Relaxed structures from a DFT study of these cases:
- tetrakis(dimethylamido)hafnium adsorbed on a full inhibitor layer of butyltrihydroxysilane (bound by Si(nBu)(OH)3 + NH2* → SiC4H11O3* + NH3; 3.4 per nm²) on amorphous Si3N4 with 4.3 NH2 and 4.3 NH per nm²
- the reaction [C4H10O3Si]H* + Hf(NMe2)4 → [C4H10O3Si]Hf(NMe2)3* + HNMe2 (Hf(NMe2)4 = tetrakis(dimethylamido)hafnium) at a full inhibitor layer of butyltrihydroxysilane (bound by Si(nBu)(OH)3 + NH2* → SiC4H11O3* + NH3; 3.4 per nm²) on amorphous Si3N4 with 4.3 NH2 and 4.3 NH per nm²
- the reaction N-H* + Hf(NMe2)4 → N-Hf(NMe2)3* + HNMe2 (Hf(NMe2)4 = tetrakis(dimethylamido)hafnium) at a full inhibitor layer of butyltrihydroxysilane (bound by Si(nBu)(OH)3 + NH2* → SiC4H11O3* + NH3; 3.4 per nm²) on amorphous Si3N4 with 4.3 NH2 and 4.3 NH per nm²
- tetrakis(dimethylamido)hafnium adsorbed on a full inhibitor layer of butyltrihydroxysilane (bound by Si(nBu)(OH)3 + NH2* → SiC4H11O3* + NH3; 3.4 per nm²), less one molecule per cell, on amorphous Si3N4 with 4.3 NH2 and 4.3 NH per nm²
- the reaction [C4H10O3Si]H* + Hf(NMe2)4 → [C4H10O3Si]Hf(NMe2)3* + HNMe2 (Hf(NMe2)4 = tetrakis(dimethylamido)hafnium) at a full inhibitor layer of butyltrihydroxysilane (bound by Si(nBu)(OH)3 + NH2* → SiC4H11O3* + NH3; 3.4 per nm²), less one molecule per cell, on amorphous Si3N4 with 4.3 NH2 and 4.3 NH per nm²
- the reaction N-H* + Hf(NMe2)4 → N-Hf(NMe2)3* + HNMe2 (Hf(NMe2)4 = tetrakis(dimethylamido)hafnium) at a full inhibitor layer of butyltrihydroxysilane (bound by Si(nBu)(OH)3 + NH2* → SiC4H11O3* + NH3; 3.4 per nm²), less one molecule per cell, on amorphous Si3N4 with 4.3 NH2 and 4.3 NH per nm²

They can include metastable forms and reference structures, such as a clean host or a free molecule. Learned potentials proposed many of the starting structures, and made any amorphous part.

A slab (C20H79HfN47O9Si34), relaxed in r2SCAN+rVV10 with the first 39 atoms held:
190
Lattice="10.7284 0 0 0.5929 10.8538 0 0 0 30" pbc="T T F"
H 2.188 4.547 6
H 5.754 2.33 6.18
H 10.494 4.261 6.169
H 3.997 7.335 6.398
H 6.981 8.052 6.418
H 3.483 2.948 6.589
H 6.258 10.457 6.727
H 5.228 4.859 6.786
Si 1.007 4.577 6.898
H 1.956 8.568 7.009
H 10.335 1.802 7.178
N 3.734 6.919 7.282
Si 5.192 1.868 7.478
N 3.711 2.662 7.536
N 8.811 6.255 7.483
H 2.967 10.382 7.474
N 5.474 0.144 7.553
H 8.732 0.884 7.606
H 11.187 8.916 7.608
N 0.959 6.191 7.706
Si 7.428 7.49 7.714
N 8.138 0.096 7.828
Si 4.791 5.75 7.882
Si 2.231 7.385 7.867
N 10.335 8.554 8.019
N 1.193 3.546 8.275
Si 10.277 6.88 8.401
N 3.258 10.443 8.433
Si 10.619 2.415 8.501
N 6.178 6.616 8.522
Si 6.697 0.455 8.707
N 6.376 2.136 8.839
Si 2.889 3.427 8.774
Si 9.291 9.658 8.783
Si 8.696 4.95 8.914
N 7.897 8.588 8.904
N 9.094 3.269 8.985
N 3.942 4.813 9.137
N 2.371 7.853 9.543
Si 2.266 0.794 9.617
N 0.548 1.142 9.555
Si 3.488 9.26 9.629
Si 7.496 3.026 9.841
N 9.788 5.971 9.789
N 7.279 4.744 9.905
N 3.086 2.256 9.991
N 4.982 8.633 10.007
Si 6.639 8.928 10.036
Si 6.416 6.198 10.215
N 7.103 10.538 10.341
N 9.647 10.54 10.299
Si 3.921 5.08 10.824
N 3.425 10.553 10.814
Si 10.525 0.276 10.883
Si 1.974 7.05 11.094
N 6.992 7.604 11.122
N 5.004 6.273 11.237
N 2.297 5.327 11.282
N 7.788 2.449 11.452
Si 10.027 5.754 11.453
Si 8.431 10.362 11.504
Si 3.652 2.441 11.621
N 4.629 3.783 11.599
Si 4.742 7.935 11.622
N 0.971 9.687 11.595
N 0.389 7.052 11.728
N 10.494 4.108 11.787
N 3.05 7.962 12.154
N 4.733 1.266 12.251
N 10.474 1.35 12.257
Si 9.419 2.758 12.267
Si 1.415 4.225 12.342
N 8.986 8.867 12.301
Si 4.369 10.71 12.278
Si 10.649 8.567 12.378
N 2.196 2.684 12.546
H 5.115 3.996 12.467
Si 7.925 7.554 12.536
Si 6.45 1.768 12.562
N 8.761 6.078 12.574
N 5.248 9.279 12.614
Si 2.156 9.356 12.804
N 7.375 0.374 12.9
H 8.416 5.288 13.111
Si 1.256 1.395 13.224
N 2.911 10.826 13.317
H 5.699 9.157 13.51
N 6.208 2.916 13.791
O 1.318 4.879 13.839
H 7.98 10.71 13.776
N 9.03 3.227 13.894
N 0.886 8.739 13.855
O 7.122 7.704 13.956
H 6.957 3.491 14.143
H 3.175 6.823 14.134
H 5.383 2.914 14.37
H 9.857 3.593 14.354
H 1.07 7.924 14.434
H 8.663 2.487 14.483
O 0.803 1.788 14.738
O 3.015 6.512 15.039
H 9.255 6.465 14.983
H 4.085 1.319 15.133
H 11.264 9.85 15.067
H 5.442 0.184 15.235
Si 2.205 5.098 15.194
O 3.325 3.906 15.381
Si 7.74 8.04 15.456
O 8.307 9.573 15.469
H 2.947 3.038 15.576
H 9.243 9.809 15.63
O 8.957 6.973 15.747
C 4.548 0.549 15.768
O 10.926 10.454 15.797
H 4.413 10.594 15.839
Si 0.336 1.027 16.123
H 10.733 5.073 16.2
H 5.502 7.412 16.248
H 6.8 1.797 16.527
H 5.503 3.019 16.549
C 1.016 5.136 16.622
H 9.798 3.067 16.714
C 6.356 7.949 16.678
H 6.04 8.993 16.789
O 1.73 0.916 16.946
H 8.82 1.621 16.863
C 5.881 2.112 17.041
H 0.907 7.262 16.99
N 4.898 1.045 17.072
C 9.816 2.031 17.067
H 1.148 4.215 17.203
H 7.229 5.357 17.491
C 1.056 6.34 17.564
H 1.855 0.438 17.81
H 5.514 5.596 17.776
H 4.055 9.073 17.827
H 2.046 6.424 18.029
H 6.167 2.406 18.062
H 3.297 3.429 18.105
H 9.744 6.092 18.148
C 6.693 7.369 18.062
H 2.322 8.866 18.057
C 6.511 5.858 18.152
H 7.72 7.621 18.352
H 7.36 0.027 18.565
C 10.07 2.025 18.578
C 10.71 6.251 18.642
C 3.256 9.115 18.578
H 0.349 2.409 18.781
H 6.049 7.841 18.815
H 8.999 3.846 18.927
H 10.425 8.378 18.916
Hf 4.298 0.74 18.972
H 10.065 0.994 18.954
H 8.062 2.401 19.239
C 3.335 3.634 19.179
N 3.192 10.432 19.196
H 3.971 4.519 19.327
H 10.895 5.363 19.26
H 3.452 8.321 19.314
C 9.056 2.844 19.363
H 2.317 3.909 19.502
C 10.638 7.491 19.52
C 6.671 5.362 19.583
H 8.078 9.445 19.59
C 7.788 10.505 19.578
H 6.507 4.285 19.666
N 3.83 2.484 19.909
H 1.213 10.216 19.924
H 7.673 5.578 19.963
H 0.855 7.663 20.04
N 6.406 10.678 19.973
H 5.955 5.859 20.243
H 7.88 0.181 20.258
H 9.853 7.407 20.276
C 2.22 10.48 20.274
H 1.585 0.632 20.698
C 9.395 2.939 20.843
H 10.366 3.422 20.99
H 2.471 9.773 21.08
H 9.451 1.946 21.298
C 3.957 2.758 21.323
H 6.375 9.02 21.291
C 6.147 10.097 21.275
H 8.648 3.516 21.393
H 4.647 3.593 21.518
H 5.092 10.21 21.552
H 2.987 3.027 21.771
H 4.339 1.884 21.857
H 6.75 10.572 22.065

A slab (C20H79HfN47O9Si34), relaxed in r2SCAN+rVV10 with the first 39 atoms held:
190
Lattice="10.7284 0 0 0.5929 10.8538 0 0 0 30" pbc="T T F"
H 2.188 4.547 6
H 5.754 2.33 6.18
H 10.494 4.261 6.169
H 3.997 7.335 6.398
H 6.981 8.052 6.418
H 3.483 2.948 6.589
H 6.258 10.457 6.727
H 5.228 4.859 6.786
Si 1.007 4.577 6.898
H 1.956 8.568 7.009
H 10.335 1.802 7.178
N 3.734 6.919 7.282
Si 5.192 1.868 7.478
N 3.711 2.662 7.536
N 8.811 6.255 7.483
H 2.967 10.382 7.474
N 5.474 0.144 7.553
H 8.732 0.884 7.606
H 11.187 8.916 7.608
N 0.959 6.191 7.706
Si 7.428 7.49 7.714
N 8.138 0.096 7.828
Si 4.791 5.75 7.882
Si 2.231 7.385 7.867
N 10.335 8.554 8.019
N 1.193 3.546 8.275
Si 10.277 6.88 8.401
N 3.258 10.443 8.433
Si 10.619 2.415 8.501
N 6.178 6.616 8.522
Si 6.697 0.455 8.707
N 6.376 2.136 8.839
Si 2.889 3.427 8.774
Si 9.291 9.658 8.783
Si 8.696 4.95 8.914
N 7.897 8.588 8.904
N 9.094 3.269 8.985
N 3.942 4.813 9.137
N 2.371 7.853 9.543
Si 2.259 0.795 9.615
N 0.539 1.133 9.554
Si 3.483 9.262 9.629
Si 7.495 3.027 9.843
N 9.8 5.964 9.786
N 7.276 4.741 9.897
N 3.082 2.256 9.99
N 4.978 8.643 10.018
Si 6.64 8.922 10.033
Si 6.419 6.196 10.212
N 7.099 10.533 10.345
N 9.64 10.518 10.316
Si 3.919 5.091 10.822
N 3.41 10.553 10.812
Si 10.519 0.267 10.891
Si 1.959 7.063 11.1
N 7.012 7.595 11.092
N 5.004 6.281 11.235
N 2.294 5.34 11.279
N 7.785 2.454 11.46
Si 10.032 5.752 11.451
Si 8.418 10.343 11.517
Si 3.655 2.446 11.617
N 4.629 3.792 11.602
Si 4.736 7.939 11.624
N 0.953 9.681 11.619
N 11.106 7.062 11.748
N 10.507 4.11 11.802
N 4.733 1.267 12.242
N 3.042 7.964 12.172
N 10.479 1.356 12.253
Si 9.423 2.764 12.272
Si 1.427 4.233 12.344
Si 4.367 10.711 12.265
Si 10.625 8.571 12.426
N 8.948 8.855 12.361
N 2.204 2.691 12.544
H 5.094 4.021 12.477
N 8.735 6.039 12.522
Si 7.904 7.506 12.528
Si 6.446 1.772 12.569
N 5.257 9.282 12.616
Si 2.138 9.364 12.829
N 7.383 0.385 12.91
Si 1.263 1.399 13.212
H 8.506 5.294 13.171
N 2.92 10.831 13.313
H 5.522 9.132 13.581
N 6.19 2.874 13.84
O 1.366 4.9 13.84
H 3.235 6.862 13.79
H 7.894 10.681 13.751
N 9.03 3.219 13.903
O 6.975 7.505 13.859
N 0.871 8.781 13.892
H 6.92 3.47 14.198
H 5.34 2.878 14.385
H 9.856 3.581 14.369
H 8.674 2.462 14.478
H 1.008 7.991 14.512
O 3.412 6.39 14.633
O 0.796 1.776 14.721
Si 2.336 5.231 15.106
H 4 0.879 15.232
H 8.113 5.361 15.319
H 4.721 7.147 15.514
Si 6.973 7.509 15.489
H 1.094 10.008 15.543
H 5.974 10.641 15.484
O 3.276 3.985 15.57
C 4.429 0.13 15.914
O 7.774 8.887 15.884
O 5.426 7.662 15.959
H 4.336 10.136 15.951
H 2.849 3.27 16.084
H 10.919 5.456 16.212
C 7.793 5.975 16.17
Si 0.81 1.264 16.272
O 1.368 10.49 16.347
C 1.2 5.801 16.471
H 1.143 6.899 16.463
H 5.079 2.667 16.605
H 6.487 1.597 16.737
H 9.16 1.672 16.688
H 5.932 4.97 16.662
H 8.721 6.259 16.684
H 8.013 9.031 16.802
H 10.104 3.134 16.917
O 2.143 1.862 17.013
C 10.09 2.055 17.131
C 6.916 5.144 17.115
N 4.63 0.688 17.244
H 2.99 1.348 17.156
C 5.514 1.848 17.193
H 7.365 4.154 17.267
H 2.641 8.318 17.742
H 1.55 4.233 17.92
C 1.552 5.329 17.884
H 4.387 8.263 17.982
H 2.575 5.631 18.137
H 5.698 2.238 18.199
H 6.338 6.832 18.313
H 8.043 10.559 18.321
C 6.729 5.819 18.468
C 3.429 8.356 18.509
C 10.069 1.836 18.647
H 10.298 5.578 18.664
H 8.429 8.867 18.76
H 10.019 0.763 18.863
H 7.966 2.183 18.943
H 4.815 4.916 18.914
C 0.592 5.868 18.938
H 7.711 5.935 18.945
H 0.614 6.965 18.917
H 0.287 2.184 19.078
H 8.961 3.614 19.126
C 8.022 9.826 19.136
Hf 5.018 10.725 19.138
H 3.321 7.473 19.159
H 1.262 9.728 19.23
N 3.36 9.585 19.276
H 2.629 2.117 19.388
C 8.917 2.542 19.355
C 5.792 5.05 19.387
H 6.188 4.054 19.611
N 6.688 9.675 19.661
H 8.734 10.173 19.902
C 2.095 9.738 19.951
H 3.571 3.359 20.218
C 3.195 2.329 20.302
C 0.913 5.365 20.338
H 5.636 5.568 20.337
H 0.874 4.273 20.376
N 4.275 1.377 20.483
H 7.019 7.74 20.466
H 2.061 10.683 20.499
H 1.919 5.668 20.641
H 1.918 8.92 20.668
C 6.644 8.73 20.761
C 8.938 2.337 20.864
H 8.859 1.276 21.117
H 2.487 2.306 21.146
H 10.938 5.75 21.08
H 5.617 8.603 21.117
H 9.872 2.709 21.295
H 8.113 2.858 21.353
H 5.501 2.671 21.617
H 7.255 9.072 21.612
C 5.059 1.663 21.663
H 5.874 0.943 21.765
H 4.446 1.621 22.576

A slab (C12H55N43O9Si34), relaxed in r2SCAN+rVV10 with the first 39 atoms held:
153
Lattice="10.7284 0 0 0.5929 10.8538 0 0 0 27.5" pbc="T T F"
H 2.188 4.547 6
H 5.754 2.33 6.18
H 10.494 4.261 6.169
H 3.997 7.335 6.398
H 6.981 8.052 6.417
H 3.483 2.948 6.589
H 6.258 10.457 6.727
H 5.228 4.859 6.786
Si 1.007 4.577 6.898
H 1.956 8.568 7.009
H 10.335 1.802 7.178
N 3.734 6.919 7.282
Si 5.192 1.868 7.478
N 3.711 2.662 7.536
N 8.811 6.255 7.483
H 2.967 10.382 7.474
N 5.474 0.144 7.553
H 8.732 0.884 7.605
H 11.187 8.916 7.608
N 0.959 6.191 7.706
Si 7.428 7.49 7.714
N 8.138 0.096 7.828
Si 4.791 5.75 7.882
Si 2.231 7.385 7.867
N 10.335 8.554 8.019
N 1.193 3.546 8.275
Si 10.277 6.88 8.401
N 3.258 10.443 8.433
Si 10.619 2.415 8.501
N 6.178 6.616 8.522
Si 6.697 0.455 8.707
N 6.376 2.136 8.839
Si 2.889 3.427 8.774
Si 9.291 9.658 8.783
Si 8.696 4.95 8.914
N 7.897 8.588 8.904
N 9.094 3.269 8.985
N 3.942 4.813 9.137
N 2.371 7.853 9.543
N 0.537 1.131 9.55
Si 2.257 0.795 9.614
Si 3.481 9.264 9.632
Si 7.495 3.027 9.845
N 9.8 5.963 9.788
N 7.274 4.741 9.892
N 3.087 2.253 9.986
N 4.978 8.651 10.026
Si 6.642 8.923 10.033
Si 6.419 6.197 10.214
N 7.098 10.533 10.343
N 9.637 10.515 10.316
Si 3.92 5.091 10.822
N 3.399 10.555 10.818
Si 10.514 0.27 10.886
Si 1.96 7.059 11.098
N 7.011 7.597 11.095
N 5.002 6.284 11.232
N 2.293 5.339 11.271
N 7.784 2.456 11.463
Si 10.027 5.752 11.455
Si 8.414 10.347 11.521
Si 3.656 2.445 11.614
N 4.628 3.793 11.604
Si 4.734 7.942 11.627
N 0.951 9.686 11.622
N 11.106 7.062 11.742
N 10.511 4.118 11.826
N 4.729 1.264 12.239
N 10.471 1.358 12.243
N 3.039 7.961 12.171
Si 9.417 2.768 12.281
Si 4.363 10.711 12.269
Si 1.435 4.238 12.351
Si 10.622 8.569 12.413
N 8.947 8.856 12.363
N 2.199 2.687 12.529
H 5.092 4.017 12.481
N 8.729 6.039 12.522
Si 7.9 7.507 12.533
Si 6.443 1.772 12.574
N 5.251 9.28 12.631
Si 2.138 9.359 12.826
N 7.376 0.384 12.91
Si 1.256 1.403 13.195
H 8.526 5.316 13.206
N 2.916 10.829 13.329
H 5.388 9.118 13.623
H 7.836 10.672 13.744
N 6.187 2.864 13.849
H 3.354 6.784 13.798
N 9.018 3.216 13.907
O 1.436 4.911 13.851
O 6.999 7.5 13.882
N 0.867 8.763 13.888
H 6.911 3.481 14.181
H 5.329 2.902 14.382
H 9.84 3.558 14.393
H 8.624 2.471 14.472
H 1.023 7.948 14.474
O 3.579 6.293 14.615
O 0.771 1.799 14.693
Si 2.5 5.128 15.072
H 0.871 9.944 15.336
O 3.422 3.811 15.369
H 4.838 7.408 15.53
Si 7.024 7.946 15.456
O 7.626 9.474 15.573
H 6.773 5.112 15.699
H 3.03 3.059 15.841
H 8.992 6.621 15.798
O 5.459 8.069 15.887
H 8.523 9.571 15.904
Si 0.785 1.153 16.194
O 0.924 10.449 16.18
H 0.485 5.263 16.414
C 8.068 6.727 16.385
H 2.935 0.647 16.626
H 8.152 4.565 16.63
C 7.394 5.355 16.573
C 1.505 5.645 16.554
H 1.407 6.739 16.552
O 2.316 1.365 16.786
H 9.354 1.983 16.881
H 10.576 3.212 17.124
H 5.124 3.788 17.157
C 10.373 2.143 17.26
H 8.377 7.122 17.36
C 6.53 5.291 17.828
H 5.797 6.106 17.805
H 2.144 4.096 17.927
C 2.036 5.188 17.916
H 6.541 3.132 17.981
C 5.821 3.954 17.98
H 3.045 5.586 18.079
H 7.169 5.479 18.698
C 10.427 1.794 18.751
H 10.344 0.708 18.885
H 5.256 3.903 18.913
H 10.846 5.237 18.867
C 1.129 5.612 19.065
H 1.049 6.704 19.074
H 0.68 2.072 19.15
H 8.356 2.139 19.196
H 9.368 3.557 19.38
C 9.332 2.476 19.564
H 1.685 4.021 20.429
C 1.611 5.112 20.419
H 2.6 5.511 20.655
C 9.443 2.201 21.056
H 0.932 5.407 21.221
H 9.408 1.128 21.259
H 10.387 2.581 21.454
H 8.633 2.672 21.614

A slab (C12H55N43O9Si34), relaxed in r2SCAN+rVV10 with the first 39 atoms held:
153
Lattice="10.7284 0 0 0.5929 10.8538 0 0 0 27.5" pbc="T T F"
H 2.188 4.547 6
H 5.754 2.33 6.18
H 10.494 4.261 6.169
H 3.997 7.335 6.398
H 6.981 8.052 6.417
H 3.483 2.948 6.589
H 6.258 10.457 6.727
H 5.228 4.859 6.786
Si 1.007 4.577 6.898
H 1.956 8.568 7.009
H 10.335 1.802 7.178
N 3.734 6.919 7.282
Si 5.192 1.868 7.478
N 3.711 2.662 7.536
N 8.811 6.255 7.483
H 2.967 10.382 7.474
N 5.474 0.144 7.553
H 8.732 0.884 7.605
H 11.187 8.916 7.608
N 0.959 6.191 7.706
Si 7.428 7.49 7.714
N 8.138 0.096 7.828
Si 4.791 5.75 7.882
Si 2.231 7.385 7.867
N 10.335 8.554 8.019
N 1.193 3.546 8.275
Si 10.277 6.88 8.401
N 3.258 10.443 8.433
Si 10.619 2.415 8.501
N 6.178 6.616 8.522
Si 6.697 0.455 8.707
N 6.376 2.136 8.839
Si 2.889 3.427 8.774
Si 9.291 9.658 8.783
Si 8.696 4.95 8.914
N 7.897 8.588 8.904
N 9.094 3.269 8.985
N 3.942 4.813 9.137
N 2.371 7.853 9.543
Si 2.264 0.797 9.619
N 0.545 1.143 9.561
Si 3.484 9.262 9.629
Si 7.498 3.025 9.849
N 9.791 5.966 9.786
N 7.275 4.741 9.895
N 3.085 2.26 9.998
N 4.979 8.638 10.008
Si 6.638 8.926 10.033
Si 6.419 6.194 10.213
N 7.1 10.536 10.341
N 9.645 10.536 10.304
Si 3.924 5.077 10.825
N 3.42 10.554 10.813
Si 10.519 0.283 10.893
Si 1.972 7.045 11.087
N 6.997 7.601 11.107
N 5.004 6.274 11.232
N 2.301 5.326 11.283
Si 10.026 5.747 11.448
N 7.788 2.457 11.467
Si 8.423 10.353 11.503
Si 3.65 2.442 11.632
N 4.632 3.783 11.615
Si 4.738 7.934 11.614
N 0.964 9.691 11.603
N 0.387 7.051 11.715
N 10.509 4.115 11.808
N 3.043 7.959 12.154
N 4.727 1.263 12.261
N 10.471 1.352 12.276
Si 9.42 2.772 12.298
N 8.975 8.859 12.309
Si 4.364 10.706 12.275
Si 1.424 4.238 12.363
Si 10.639 8.561 12.363
H 5.089 4.019 12.492
N 8.731 6.051 12.525
Si 7.921 7.529 12.524
Si 6.448 1.77 12.585
N 2.194 2.685 12.563
N 5.251 9.274 12.607
Si 2.142 9.35 12.814
N 7.371 0.367 12.895
Si 1.256 1.389 13.236
H 8.538 5.336 13.219
N 2.913 10.815 13.319
H 5.571 9.122 13.552
H 3.31 6.861 13.781
H 8.023 10.734 13.779
N 6.227 2.855 13.864
N 9.049 3.243 13.921
O 1.377 4.918 13.86
O 7.096 7.646 13.928
N 0.86 8.717 13.86
H 6.999 3.416 14.193
H 9.846 3.718 14.333
H 5.37 2.955 14.389
H 1.042 7.863 14.381
H 8.809 2.479 14.552
O 3.429 6.449 14.658
O 0.862 1.757 14.776
Si 2.496 5.165 15.039
H 2.996 3.017 15.088
O 3.485 3.847 15.139
H 9.536 8.999 15.111
H 1.137 9.739 15.381
Si 7.47 8.116 15.455
O 8.666 9.25 15.458
H 5.687 9.779 15.66
O 9.305 1.041 15.902
H 8.818 0.208 15.962
H 5.145 8.154 16.012
Si 0.213 0.975 16.081
H 10.711 6.711 16.12
H 7.591 5.991 16.174
C 5.961 8.863 16.202
O 1.303 10.287 16.177
O 8.058 6.824 16.268
H 1.425 7.591 16.626
C 1.657 5.439 16.66
C 0.815 6.706 16.835
H 1.04 4.555 16.861
H 3.444 8.189 17.307
H 2.442 5.419 17.427
H 1.787 2.166 17.528
C 0.737 1.861 17.614
H 0.158 2.789 17.692
C 6.071 9.172 17.701
H 9.477 8.335 17.838
H 4.352 10.471 17.794
H 6.819 9.956 17.852
C 10.977 6.827 18.248
H 6.445 8.288 18.23
C 3.698 8.49 18.324
C 4.743 9.598 18.329
H 10.266 6.011 18.416
H 11.021 8.985 18.376
C 10.312 8.169 18.519
H 1.127 0.105 18.803
H 2.772 8.812 18.802
C 0.539 1.025 18.882
H 4.064 7.607 18.856
H 10.22 0.706 18.956
H 1.067 6.674 18.961
H 4.93 9.919 19.358
H 9.928 8.224 19.54
H 1.968 2.092 20.077
C 0.928 1.756 20.16
H 0.321 2.663 20.258
H 1.978 10.84 21.32
C 0.764 0.882 21.395
H 10.457 0.554 21.507
H 1.048 1.41 22.307

A slab (C20H79HfN47O9Si34), relaxed in r2SCAN+rVV10 with the first 39 atoms held:
190
Lattice="10.7284 0 0 0.5929 10.8538 0 0 0 30" pbc="T T F"
H 2.188 4.547 6
H 5.754 2.33 6.18
H 10.494 4.261 6.169
H 3.997 7.335 6.398
H 6.981 8.052 6.418
H 3.483 2.948 6.589
H 6.258 10.457 6.727
H 5.228 4.859 6.786
Si 1.007 4.577 6.898
H 1.956 8.568 7.009
H 10.335 1.802 7.178
N 3.734 6.919 7.282
Si 5.192 1.868 7.478
N 3.711 2.662 7.536
N 8.811 6.255 7.483
H 2.967 10.382 7.474
N 5.474 0.144 7.553
H 8.732 0.884 7.606
H 11.187 8.916 7.608
N 0.959 6.191 7.706
Si 7.428 7.49 7.714
N 8.138 0.096 7.828
Si 4.791 5.75 7.882
Si 2.231 7.385 7.867
N 10.335 8.554 8.019
N 1.193 3.546 8.275
Si 10.277 6.88 8.401
N 3.258 10.443 8.433
Si 10.619 2.415 8.501
N 6.178 6.616 8.522
Si 6.697 0.455 8.707
N 6.376 2.136 8.839
Si 2.889 3.427 8.774
Si 9.291 9.658 8.783
Si 8.696 4.95 8.914
N 7.897 8.588 8.904
N 9.094 3.269 8.985
N 3.942 4.813 9.137
N 2.371 7.853 9.543
Si 2.274 0.794 9.616
N 0.56 1.157 9.557
Si 3.49 9.256 9.629
N 9.789 5.975 9.776
Si 7.491 3.024 9.873
N 7.281 4.751 9.907
N 3.089 2.26 10
N 4.983 8.621 9.987
Si 6.628 8.941 10.017
Si 6.408 6.197 10.22
N 7.092 10.544 10.33
N 9.644 10.597 10.273
Si 3.941 5.048 10.837
N 3.44 10.553 10.805
Si 10.526 0.301 10.873
Si 2.017 7.037 11.086
N 5.003 6.257 11.236
N 6.91 7.649 11.183
N 2.327 5.314 11.319
Si 10.051 5.741 11.421
N 7.777 2.479 11.503
N 0.993 9.697 11.536
Si 8.427 10.382 11.466
Si 3.667 2.417 11.627
N 4.653 3.756 11.632
Si 4.811 7.934 11.63
N 10.514 4.1 11.746
N 0.425 7.031 11.701
N 3.079 7.981 12.13
N 9.031 8.854 12.15
N 4.725 1.241 12.286
N 10.463 1.354 12.269
Si 9.412 2.784 12.283
Si 10.679 8.563 12.278
Si 4.357 10.693 12.28
Si 1.404 4.224 12.357
H 5.084 3.955 12.539
N 8.755 6.065 12.498
Si 7.979 7.572 12.513
N 2.212 2.679 12.582
Si 6.432 1.795 12.713
N 5.202 9.26 12.699
Si 2.154 9.358 12.774
N 7.29 0.295 12.882
H 8.387 5.275 13.028
H 6.109 9.411 13.122
Si 1.236 1.383 13.238
N 2.89 10.825 13.292
H 3.105 6.828 13.747
N 0.863 8.737 13.802
H 8.274 10.833 13.76
N 9.067 3.321 13.881
O 1.255 4.815 13.878
O 7.407 7.83 14.022
N 6.16 2.791 14.052
H 3.003 3.152 14.194
H 6.979 3.394 14.159
H 9.882 3.757 14.304
H 5.39 5.429 14.253
H 1.052 7.887 14.333
H 8.732 2.619 14.539
H 9.594 6.223 14.467
H 4.681 0.885 14.633
O 3.002 6.547 14.674
H 10.133 9.242 14.732
O 0.86 1.752 14.774
O 3.328 3.709 14.937
Si 2.378 5.097 15.073
C 5.657 5.89 15.212
H 6.754 5.894 15.249
H 5.331 6.932 15.164
O 9.263 9.344 15.187
O 9.502 6.71 15.296
Si 8.42 7.939 15.342
H 6.873 10.134 15.297
H 4.555 9.633 15.359
H 1.236 9.787 15.544
N 4.771 0.722 15.635
H 6.881 0.926 15.649
H 8.884 0.092 15.653
O 9.24 1.003 15.686
H 2.793 0.002 15.867
C 6.116 0.188 15.884
C 4.404 10.516 15.992
Si 0.103 1.05 16.063
Hf 5.249 3.123 16.207
H 7.814 4.857 16.218
N 5.042 5.187 16.316
O 1.249 10.385 16.307
H 9.059 3.685 16.577
H 0.621 4.802 16.725
C 1.621 5.252 16.749
H 0.811 7.258 16.685
H 6.548 8.374 16.848
C 8.111 4.103 16.942
H 6.783 10.786 16.94
C 7.564 7.987 16.969
H 4.56 10.225 17.03
N 7.091 3.103 17.12
H 2.494 7.193 17.152
C 1.533 6.689 17.28
H 4.662 7.027 17.255
H 7.447 6.955 17.304
H 2.213 4.635 17.436
C 4.923 5.992 17.512
H 2.956 1.129 17.645
C 0.372 2 17.62
H 1.342 2.499 17.618
H 10.359 2.802 17.664
H 8.605 9.77 17.672
H 8.297 1.505 17.807
H 8.344 4.623 17.89
N 4.386 2.629 18.028
C 8.312 8.783 18.046
C 7.481 2.154 18.143
H 5.839 6.033 18.122
H 4.133 5.603 18.156
H 9.251 8.274 18.29
H 6.639 1.52 18.424
C 3.524 1.556 18.462
C 1.13 6.759 18.748
H 0.671 8.882 18.708
H 10.05 0.505 18.803
H 1.055 0.41 18.916
C 0.226 1.123 18.87
H 10.834 6.385 18.864
H 4.096 0.745 18.95
H 5.647 4.015 19.019
H 7.823 2.673 19.053
H 6.544 9.462 19.06
H 2.806 1.912 19.212
C 4.854 3.303 19.234
H 1.766 6.079 19.328
C 1.251 8.173 19.303
H 2.291 8.51 19.269
C 7.486 8.958 19.315
H 4.031 3.837 19.734
H 7.204 7.973 19.704
H 5.245 2.574 19.96
H 8.487 10.748 20.016
C 0.168 1.934 20.16
H 1.009 2.638 20.183
H 9.991 2.551 20.153
H 0.913 8.238 20.339
C 8.224 9.752 20.383
H 9.153 9.251 20.667
H 7.621 9.878 21.284
H 10.089 0.348 21.397
H 1.118 0.468 21.439
C 0.195 1.053 21.401
H 0.133 1.641 22.317
